Relaxed surfaces of CoRhGe2 (Pmc21)

Miller indices refer to the conventional cell with roughly a = 3.2 Å, b = 6.3 Å, c = 5.6 Å. A slab's termination, or an adsorbate's site, needn't be the most stable one. Unless it was free, the lattice is the bulk crystal's, which may come from another functional.

A (110) slab (12 Co, 24 Ge and 12 Rh atoms), relaxed in RPBE:
48
Lattice="5.6633 0 0 0 14.3304 0 0 0 21.9913" pbc="T T F"
Ge 4.568 3.324 7.423
Ge 3.877 7.018 7.407
Ge 4.568 10.489 7.423
Ge 3.877 14.183 7.407
Rh 2.797 4.88 8.025
Rh 2.797 12.045 8.025
Co 5.622 1.316 8.055
Co 5.622 8.481 8.055
Co 2.932 1.822 8.297
Rh 5.587 5.467 8.283
Co 2.932 8.988 8.297
Rh 5.587 12.632 8.283
Ge 1.143 3.264 8.885
Ge 1.143 10.429 8.885
Ge 1.661 7.051 8.976
Ge 1.661 14.216 8.976
Ge 4.53 1.72 10.105
Ge 4.53 8.885 10.105
Ge 3.912 5.453 10.154
Ge 3.912 12.618 10.154
Rh 2.804 3.29 10.913
Co 0.001 6.923 10.91
Rh 2.804 10.455 10.913
Co 0.001 14.088 10.91
Co 2.832 0.243 11.081
Rh 5.636 3.876 11.078
Co 2.832 7.408 11.081
Rh 5.636 11.041 11.078
Ge 1.08 1.713 11.837
Ge 1.08 8.878 11.837
Ge 1.699 5.445 11.886
Ge 1.699 12.611 11.886
Ge 4.493 0.114 13.015
Ge 4.493 7.279 13.015
Ge 3.975 3.901 13.106
Ge 3.975 11.066 13.106
Rh 2.755 1.698 13.708
Co 0.1 5.343 13.695
Rh 2.755 8.863 13.708
Co 0.1 12.508 13.695
Co 2.791 5.849 13.936
Co 2.791 13.015 13.936
Rh 5.629 2.285 13.966
Rh 5.629 9.45 13.966
Ge 1.045 0.147 14.584
Ge 1.737 3.841 14.568
Ge 1.045 7.312 14.584
Ge 1.737 11.007 14.568

A (110) slab with H added as an adsorbate (12 Co, 24 Ge, 1 H and 12 Rh atoms), relaxed in RPBE with the first 28 atoms held:
49
Lattice="5.6633 0 0 0 14.3304 0 0 0 21.9913" pbc="T T F"
Ge 4.568 3.324 6.173
Ge 3.877 7.018 6.157
Ge 4.568 10.489 6.173
Ge 3.877 14.183 6.157
Co 5.622 1.316 6.805
Rh 2.797 4.88 6.775
Co 5.622 8.481 6.805
Rh 2.797 12.045 6.775
Co 2.932 1.822 7.047
Rh 5.587 5.467 7.033
Co 2.932 8.988 7.047
Rh 5.587 12.633 7.033
Ge 1.143 3.264 7.635
Ge 1.143 10.43 7.635
Ge 1.661 7.051 7.726
Ge 1.661 14.216 7.726
Ge 4.53 1.72 8.855
Ge 3.912 5.453 8.904
Ge 4.53 8.885 8.855
Ge 3.912 12.618 8.904
Rh 2.804 3.29 9.663
Co 0.001 6.923 9.66
Rh 2.804 10.455 9.663
Co 0.001 14.088 9.66
Co 2.832 0.243 9.831
Rh 5.636 3.876 9.828
Co 2.832 7.408 9.831
Rh 5.636 11.041 9.828
Ge 1.071 1.711 10.584
Ge 1.694 5.449 10.632
Ge 1.08 8.878 10.589
Ge 1.699 12.606 10.635
Ge 4.483 0.086 11.726
Ge 3.986 3.936 11.82
Ge 4.497 7.294 11.761
Ge 3.976 11.065 11.854
Co 0.099 5.359 12.449
Rh 2.806 1.733 12.519
Rh 2.755 8.866 12.463
Co 0.1 12.517 12.452
Co 2.79 5.867 12.678
Rh 5.631 9.46 12.716
Co 2.79 13.012 12.678
Rh 5.618 2.294 12.796
Ge 1.056 0.152 13.326
Ge 1.735 3.875 13.326
Ge 1.042 7.326 13.34
Ge 1.74 11.01 13.32
H 4.1 1.944 13.701

A (110) slab with H added as an adsorbate (12 Co, 24 Ge, 1 H and 12 Rh atoms), relaxed in RPBE with the first 28 atoms held:
49
Lattice="5.6633 0 0 0 14.3304 0 0 0 21.9913" pbc="T T F"
Ge 4.568 3.324 6.173
Ge 3.877 7.018 6.157
Ge 4.568 10.489 6.173
Ge 3.877 14.183 6.157
Co 5.622 1.316 6.805
Rh 2.797 4.88 6.775
Co 5.622 8.481 6.805
Rh 2.797 12.045 6.775
Co 2.932 1.822 7.047
Rh 5.587 5.467 7.033
Co 2.932 8.988 7.047
Rh 5.587 12.633 7.033
Ge 1.143 3.264 7.635
Ge 1.143 10.43 7.635
Ge 1.661 7.051 7.726
Ge 1.661 14.216 7.726
Ge 4.53 1.72 8.855
Ge 3.912 5.453 8.904
Ge 4.53 8.885 8.855
Ge 3.912 12.618 8.904
Rh 2.804 3.29 9.663
Co 0.001 6.923 9.66
Rh 2.804 10.455 9.663
Co 0.001 14.088 9.66
Co 2.832 0.243 9.831
Rh 5.636 3.876 9.828
Co 2.832 7.408 9.831
Rh 5.636 11.041 9.828
Ge 1.075 1.71 10.606
Ge 1.088 8.878 10.59
Ge 1.701 12.61 10.645
Ge 1.703 5.448 10.686
Ge 4.515 7.298 11.726
Ge 4.493 0.089 11.768
Ge 3.965 3.817 11.819
Ge 3.984 11.042 11.855
Rh 2.748 1.665 12.49
Rh 2.772 8.847 12.465
Co 0.103 12.476 12.457
Co 5.656 5.334 12.587
Rh 5.624 2.245 12.747
Rh 5.647 9.425 12.728
Co 2.799 12.991 12.696
Co 2.867 5.803 12.796
Ge 1.041 0.107 13.348
Ge 1.719 3.816 13.347
Ge 1.087 7.294 13.348
Ge 1.751 10.988 13.331
H 4.374 5.583 13.602

A (110) slab with H added as an adsorbate (12 Co, 24 Ge, 1 H and 12 Rh atoms), relaxed in RPBE with the first 28 atoms held:
49
Lattice="5.6633 0 0 0 14.3304 0 0 0 21.9913" pbc="T T F"
Ge 4.568 3.324 6.173
Ge 3.877 7.018 6.157
Ge 4.568 10.489 6.173
Ge 3.877 14.183 6.157
Co 5.622 1.316 6.805
Rh 2.797 4.88 6.775
Co 5.622 8.481 6.805
Rh 2.797 12.045 6.775
Co 2.932 1.822 7.047
Rh 5.587 5.467 7.033
Co 2.932 8.988 7.047
Rh 5.587 12.633 7.033
Ge 1.143 3.264 7.635
Ge 1.143 10.43 7.635
Ge 1.661 7.051 7.726
Ge 1.661 14.216 7.726
Ge 4.53 1.72 8.855
Ge 3.912 5.453 8.904
Ge 4.53 8.885 8.855
Ge 3.912 12.618 8.904
Rh 2.804 3.29 9.663
Co 0.001 6.923 9.66
Rh 2.804 10.455 9.663
Co 0.001 14.088 9.66
Co 2.832 0.243 9.831
Rh 5.636 3.876 9.828
Co 2.832 7.408 9.831
Rh 5.636 11.041 9.828
Ge 1.082 1.716 10.585
Ge 1.705 5.446 10.595
Ge 1.089 8.868 10.579
Ge 1.699 12.613 10.641
Ge 4.485 0.135 11.773
Ge 4.549 7.33 11.816
Ge 3.969 3.935 11.863
Ge 3.956 11.098 11.855
Co 0.111 5.366 12.348
Rh 2.737 8.875 12.439
Co 0.103 12.527 12.441
Rh 2.758 1.738 12.457
Co 2.78 5.922 12.611
Rh 5.622 9.494 12.641
Rh 5.636 2.318 12.7
Co 2.781 13.028 12.693
Ge 1.045 0.18 13.324
Ge 1.726 3.918 13.314
Ge 1.731 11.007 13.343
Ge 1.045 7.338 13.538
H 0.744 7.32 15.076

A (110) slab with S added as an adsorbate (12 Co, 24 Ge, 12 Rh and 1 S atoms), relaxed in RPBE with the first 28 atoms held:
49
Lattice="5.6633 0 0 0 14.3304 0 0 0 21.9913" pbc="T T F"
Ge 4.568 3.324 6.173
Ge 3.877 7.018 6.157
Ge 4.568 10.489 6.173
Ge 3.877 14.183 6.157
Co 5.622 1.316 6.805
Rh 2.797 4.88 6.775
Co 5.622 8.481 6.805
Rh 2.797 12.045 6.775
Co 2.932 1.822 7.047
Rh 5.587 5.467 7.033
Co 2.932 8.988 7.047
Rh 5.587 12.633 7.033
Ge 1.143 3.264 7.635
Ge 1.143 10.43 7.635
Ge 1.661 7.051 7.726
Ge 1.661 14.216 7.726
Ge 4.53 1.72 8.855
Ge 3.912 5.453 8.904
Ge 4.53 8.885 8.855
Ge 3.912 12.618 8.904
Rh 2.804 3.29 9.663
Co 0.001 6.923 9.66
Rh 2.804 10.455 9.663
Co 0.001 14.088 9.66
Co 2.832 0.243 9.831
Rh 5.636 3.876 9.828
Co 2.832 7.408 9.831
Rh 5.636 11.041 9.828
Ge 1.077 1.709 10.604
Ge 1.099 8.878 10.615
Ge 1.732 5.464 10.734
Ge 1.702 12.605 10.651
Ge 4.504 7.297 11.701
Ge 4.492 0.054 11.769
Ge 3.965 3.777 11.797
Ge 3.972 10.994 11.863
Rh 2.762 1.65 12.488
Co 0.008 5.228 12.451
Rh 2.747 8.823 12.511
Co 0.101 12.44 12.464
Rh 5.636 9.383 12.734
Co 2.795 12.961 12.708
Rh 5.649 2.225 12.755
Co 2.917 5.863 12.994
Ge 1.046 0.083 13.347
Ge 1.74 10.955 13.35
Ge 1.754 3.811 13.362
Ge 0.979 7.229 13.521
S 4.665 5.832 14.356

A (110) slab with S added as an adsorbate (12 Co, 24 Ge, 12 Rh and 1 S atoms), relaxed in RPBE with the first 28 atoms held:
49
Lattice="5.6633 0 0 0 14.3304 0 0 0 21.9913" pbc="T T F"
Ge 4.568 3.324 6.173
Ge 3.877 7.018 6.157
Ge 4.568 10.489 6.173
Ge 3.877 14.183 6.157
Co 5.622 1.316 6.805
Rh 2.797 4.88 6.775
Co 5.622 8.481 6.805
Rh 2.797 12.045 6.775
Co 2.932 1.822 7.047
Rh 5.587 5.467 7.033
Co 2.932 8.988 7.047
Rh 5.587 12.633 7.033
Ge 1.143 3.264 7.635
Ge 1.143 10.43 7.635
Ge 1.661 7.051 7.726
Ge 1.661 14.216 7.726
Ge 4.53 1.72 8.855
Ge 3.912 5.453 8.904
Ge 4.53 8.885 8.855
Ge 3.912 12.618 8.904
Rh 2.804 3.29 9.663
Co 0.001 6.923 9.66
Rh 2.804 10.455 9.663
Co 0.001 14.088 9.66
Co 2.832 0.243 9.831
Rh 5.636 3.876 9.828
Co 2.832 7.408 9.831
Rh 5.636 11.041 9.828
Ge 1.077 1.722 10.567
Ge 1.081 8.872 10.593
Ge 1.698 12.613 10.621
Ge 1.711 5.447 10.651
Ge 4.493 7.345 11.665
Ge 4.472 0.178 11.76
Ge 3.949 4.008 11.848
Ge 3.963 11.115 11.849
Rh 2.741 1.789 12.438
Co 0.096 5.439 12.422
Co 0.089 12.576 12.423
Rh 2.785 8.936 12.487
Rh 5.613 2.355 12.668
Co 2.793 5.968 12.742
Rh 5.633 9.491 12.681
Co 2.77 13.059 12.67
Ge 1.036 0.224 13.314
Ge 1.696 3.935 13.339
Ge 1.696 11.067 13.338
Ge 0.763 7.341 13.649
S 2.918 7.475 14.406

A (110) slab with S added as an adsorbate (12 Co, 24 Ge, 12 Rh and 1 S atoms), relaxed in RPBE with the first 28 atoms held:
49
Lattice="5.6633 0 0 0 14.3304 0 0 0 21.9913" pbc="T T F"
Ge 4.568 3.324 6.173
Ge 3.877 7.018 6.157
Ge 4.568 10.489 6.173
Ge 3.877 14.183 6.157
Co 5.622 1.316 6.805
Rh 2.797 4.88 6.775
Co 5.622 8.481 6.805
Rh 2.797 12.045 6.775
Co 2.932 1.822 7.047
Rh 5.587 5.467 7.033
Co 2.932 8.988 7.047
Rh 5.587 12.633 7.033
Ge 1.143 3.264 7.635
Ge 1.143 10.43 7.635
Ge 1.661 7.051 7.726
Ge 1.661 14.216 7.726
Ge 4.53 1.72 8.855
Ge 3.912 5.453 8.904
Ge 4.53 8.885 8.855
Ge 3.912 12.618 8.904
Rh 2.804 3.29 9.663
Co 0.001 6.923 9.66
Rh 2.804 10.455 9.663
Co 0.001 14.088 9.66
Co 2.832 0.243 9.831
Rh 5.636 3.876 9.828
Co 2.832 7.408 9.831
Rh 5.636 11.041 9.828
Ge 1.082 1.707 10.598
Ge 1.698 5.439 10.63
Ge 1.031 8.892 10.645
Ge 1.688 12.614 10.656
Ge 4.48 7.22 11.703
Ge 4.515 0.078 11.782
Ge 3.996 11.102 11.774
Ge 3.982 3.874 11.862
Rh 2.788 8.825 12.407
Rh 2.766 1.667 12.476
Co 0.094 5.35 12.451
Co 0.134 12.485 12.491
Rh 5.635 2.263 12.725
Co 2.767 5.838 12.684
Co 2.794 12.98 12.689
Rh 5.587 9.551 13.002
Ge 1.737 3.826 13.304
Ge 1.058 0.128 13.362
Ge 1.015 7.322 13.359
Ge 1.893 10.963 13.564
S 3.73 9.61 14.498
